Relaxed structures: In0.625Ga0.375As0.9375P0.0625/InP on InP(110)

Each layer is strained to the substrate's lattice, and an alloy is one quasirandom cell.

A superlattice of the two layers (As30Ga12In52P34), relaxed in r2SCAN:
128
Lattice="8.3226 0 0 0 11.77 0 0 0 33.4112" pbc="T T T"
In 4.179 0.019 1.031
In 8.304 0.017 1.046
In 4.182 5.964 1.042
In 8.301 5.956 1.03
As 2.081 10.272 1.007
As 2.082 4.412 1.062
As 6.24 4.367 1.07
As 6.24 10.207 1.133
In 2.079 2.925 3.214
As 4.262 7.499 3.181
As 8.22 7.499 3.16
Ga 6.245 8.94 3.244
As 0.001 1.36 3.305
As 4.159 1.359 3.284
In 6.242 2.921 3.258
In 2.077 8.954 3.261
As 2.075 4.505 5.274
In 4.204 5.985 5.31
In 8.285 6.003 5.291
As 6.247 10.348 5.318
Ga 4.193 11.764 5.328
Ga 8.28 0.037 5.381
As 6.254 4.386 5.419
As 2.068 10.464 5.428
As 4.266 1.494 7.278
P 8.217 1.487 7.286
In 2.037 2.912 7.332
Ga 6.292 2.893 7.349
As 0.001 7.592 7.359
As 4.159 7.593 7.364
Ga 2.079 8.944 7.367
Ga 6.241 8.93 7.368
In 4.194 0.009 9.437
In 8.282 0.04 9.403
As 6.252 4.317 9.366
In 4.202 5.962 9.424
In 8.286 5.974 9.429
As 2.069 10.297 9.386
As 2.076 4.436 9.464
As 6.247 10.195 9.48
In 2.078 2.942 11.612
In 6.244 2.939 11.616
As 4.269 7.48 11.576
As 8.214 7.481 11.576
In 2.075 8.936 11.628
Ga 6.247 8.926 11.602
As 0.001 1.371 11.668
As 4.16 1.373 11.67
Ga 8.28 0.033 13.734
As 2.077 4.51 13.682
In 4.207 5.995 13.721
In 8.283 6.006 13.716
As 6.246 10.341 13.669
Ga 4.194 11.764 13.7
As 6.252 4.38 13.799
As 2.07 10.45 13.803
P 8.22 1.471 15.645
As 4.265 1.478 15.656
In 2.038 2.898 15.725
Ga 6.292 2.894 15.745
Ga 6.242 8.948 15.741
As 0.001 7.593 15.786
As 4.16 7.592 15.783
Ga 2.08 8.963 15.78
P 6.256 4.312 17.666
P 6.249 10.238 17.724
P 2.071 10.272 17.739
In 8.303 11.745 17.729
P 2.076 4.392 17.782
In 4.182 5.839 17.759
In 8.308 5.856 17.776
In 4.176 11.712 17.781
P 0.001 1.429 19.824
P 4.162 1.431 19.846
In 6.244 2.903 19.807
In 2.079 8.767 19.811
In 6.245 8.77 19.821
In 2.081 2.905 19.851
P 4.168 7.294 19.853
P 8.318 7.297 19.871
P 2.082 4.366 21.936
P 6.241 4.363 21.902
In -0.001 5.832 21.947
In 4.163 5.838 21.938
P 2.083 10.246 21.895
P 6.241 10.252 21.902
In 0.002 11.721 21.906
In 4.161 11.724 21.922
P 0 1.418 23.994
P 4.162 1.421 24.006
In 2.081 2.891 24.009
In 6.243 2.891 23.985
P -0.001 7.315 24.012
P 4.163 7.315 24.008
In 2.081 8.785 23.986
In 6.243 8.788 23.995
P 2.08 4.37 26.084
P 6.242 4.366 26.068
In 4.163 5.841 26.086
In 8.321 5.842 26.088
P 2.081 10.255 26.068
P 6.242 10.252 26.085
In 4.163 11.722 26.088
In 8.321 11.724 26.083
In 6.242 2.893 28.148
In 2.08 8.788 28.149
P -0.001 1.422 28.168
P 4.162 1.423 28.169
In 2.08 2.892 28.157
P -0.001 7.317 28.164
P 4.162 7.317 28.164
In 6.242 8.79 28.176
P 2.08 4.366 30.233
P 6.242 4.371 30.223
In 0.001 5.832 30.233
In 4.16 5.833 30.235
P 2.08 10.264 30.227
P 6.242 10.265 30.264
In 0.001 11.733 30.264
In 4.16 11.731 30.259
P 4.164 1.446 32.335
P 8.319 1.444 32.346
In 2.08 2.911 32.32
In 6.241 2.906 32.301
P 4.164 7.315 32.302
P 8.32 7.315 32.297
In 2.08 8.767 32.283
In 6.242 8.774 32.332
